Relaxed crystal structures

ScVF6 (Fm-3m), relaxed in r2SCAN+U:
{"group": "Fm-3m", "cell": {"a": 7.9}, "sites": [["Sc", "4a", 0, 0, 0], ["V", "4b", 0.5, 0.5, 0.5], ["F", "24e", 0.2547, 0, 0]]}

MnVF7 (C2/m), relaxed in r2SCAN+U:
{"group": "C2/m", "cell": {"a": 9.635, "b": 10.72, "c": 6.444, "beta": 130.2}, "sites": [["Mn", "2a", 0, 0, 0], ["Mn", "2d", 0, 0.5, 0.5], ["V", "4e", 0.25, 0.25, 0], ["F", "4i", 0.2657, 0, 0.3647], ["F", "8j", 0.0645, 0.1226, 0.8708], ["F", "8j", 0.0655, 0.3694, 0.7708], ["F", "8j", 0.2489, 0.289, 0.2601]]}

FeVF7 (Imma), relaxed in r2SCAN+U:
{"group": "Imma", "cell": {"a": 7.293, "b": 10.769, "c": 6.538}, "sites": [["Fe", "4c", 0.25, 0.25, 0.25], ["V", "4a", 0, 0, 0], ["F", "4e", 0, 0.25, 0.346], ["F", "8h", 0, 0.0404, 0.7431], ["F", "16j", 0.1853, 0.1228, 0.0527]]}

NaCuVF7 (C2/c), relaxed in r2SCAN+U:
{"group": "I2/a", "cell": {"a": 10.696, "b": 7.625, "c": 6.957, "beta": 90.71}, "sites": [["Na", "4a", 0, 0, 0], ["Cu", "4d", 0.25, 0.25, 0.25], ["V", "4b", 0, 0.5, 0], ["F", "4e", 0.25, 0.1643, 0], ["F", "8f", 0.4396, 0.7176, 0.9967], ["F", "8f", 0.3911, 0.4394, 0.1999], ["F", "8f", 0.1138, 0.4325, 0.1967]]}

NaCuVF7 (C2/c), relaxed in HSE06:
{"group": "I2/a", "cell": {"a": 10.838, "b": 7.662, "c": 7.018, "beta": 91.85}, "sites": [["Na", "4a", 0, 0, 0], ["Cu", "4d", 0.25, 0.25, 0.25], ["V", "4b", 0, 0.5, 0], ["F", "4e", 0.25, 0.1654, 0], ["F", "8f", 0.4391, 0.7143, 0.9959], ["F", "8f", 0.3985, 0.4409, 0.2004], ["F", "8f", 0.1175, 0.4286, 0.1891]]}

KCuVOF5 (Cc), relaxed in r2SCAN+U:
{"group": "Ia", "cell": {"a": 7.359, "b": 10.465, "c": 6.911, "beta": 85.4}, "sites": [["K", "4a", 0.27, 0.9031, 0.04], ["Cu", "4a", 0.2042, 0.2509, 0.2365], ["V", "4a", -0.0155, 0.505, -0.0144], ["O", "4a", 0.2033, 0.5346, -0.0228], ["F", "4a", 0.1966, 0.1726, -0.0126], ["F", "4a", 0.4058, 0.3561, 0.1547], ["F", "4a", 0.4993, 0.6461, 0.8192], ["F", "4a", -0.036, 0.3941, 0.2025], ["F", "4a", 0.9345, 0.5986, 0.7575]]}

LiCuVF7 (C2/c), relaxed in r2SCAN+U:
{"group": "I2/a", "cell": {"a": 10.917, "b": 7.162, "c": 6.829, "beta": 93.07}, "sites": [["Li", "4a", 0, 0, 0], ["Cu", "4d", 0.25, 0.25, 0.25], ["V", "4b", 0, 0.5, 0], ["F", "4e", 0.25, 0.1454, 0], ["F", "8f", 0.4591, 0.7417, 1.0005], ["F", "8f", 0.4148, 0.4583, 0.2268], ["F", "8f", 0.1398, 0.4477, 0.1659]]}

NaNiVF7 (Imma), relaxed in r2SCAN+U:
{"group": "Imma", "cell": {"a": 7.139, "b": 10.377, "c": 7.566}, "sites": [["Na", "4a", 0, 0, 0], ["Ni", "4c", 0.25, 0.25, 0.25], ["V", "4b", 0, 0, 0.5], ["F", "4e", 0, 0.25, 0.1508], ["F", "8h", 0, 0.0673, 0.7161], ["F", "16j", 0.1946, 0.1121, 0.4311]]}

CaCuVOF6 (Ima2), relaxed in r2SCAN:
{"group": "Ima2", "cell": {"a": 6.936, "b": 7.689, "c": 10.702}, "sites": [["Ca", "4b", 0.25, 0.2391, 0], ["Cu", "4a", 0, 0, 0.2619], ["V", "4b", 0.25, 0.7232, 0.0225], ["O", "4b", 0.25, 0.5243, 0.0714], ["F", "4b", 0.25, 0.093, 0.2682], ["F", "4b", 0.25, 0.5348, 0.459], ["F", "8c", 0.0391, 0.6901, 0.6239], ["F", "8c", 0.0447, 0.689, 0.9014]]}

KCuVF7 (C2/c), relaxed in r2SCAN+U:
{"group": "I2/a", "cell": {"a": 10.637, "b": 7.563, "c": 7.138, "beta": 91.02}, "sites": [["K", "4c", 0.25, 0.75, 0.25], ["Cu", "4d", 0.25, 0.25, 0.25], ["V", "4b", 0, 0.5, 0], ["F", "4e", 0.25, 0.1688, 0], ["F", "8f", 0.4366, 0.721, 1.0003], ["F", "8f", 0.3859, 0.4477, 0.1872], ["F", "8f", 0.1219, 0.4412, 0.1851]]}

NaMnVF7 (Cc), relaxed in r2SCAN+U:
{"group": "Cc", "cell": {"a": 13.208, "b": 7.582, "c": 7.348, "beta": 123.78}, "sites": [["Na", "4a", 0, 0.2389, 0], ["Mn", "4a", 0.2113, 0.0001, 0.4582], ["V", "4a", 0.458, 0.2509, 0.9538], ["F", "4a", 0.0146, 0.4701, 0.5136], ["F", "4a", 0.0667, 0.1876, 0.7519], ["F", "4a", 0.0713, 0.1907, 0.3821], ["F", "4a", 0.1909, 0.1063, 0.1875], ["F", "4a", 0.3445, 0.1897, 0.0219], ["F", "4a", 0.3508, 0.1854, 0.6578], ["F", "4a", 0.4052, 0.4728, 0.8976]]}

LiMnVF7 (Cc), relaxed in r2SCAN+U:
{"group": "Ia", "cell": {"a": 11.236, "b": 6.713, "c": 7.458, "beta": 90.13}, "sites": [["Li", "4a", 0.056, 0.0142, 0.012], ["Mn", "4a", 0.2338, 0.2592, 0.2161], ["V", "4a", -0.0216, 0.4965, -0.0399], ["F", "4a", 0.205, 0.1313, -0.0326], ["F", "4a", 0.0134, 0.7585, -0.0454], ["F", "4a", 0.9525, 0.234, -0.0386], ["F", "4a", 0.3666, 0.4598, 0.1394], ["F", "4a", 0.5883, 0.5456, 0.7676], ["F", "4a", 0.098, 0.4631, 0.1336], ["F", "4a", 0.8608, 0.5435, 0.7862]]}
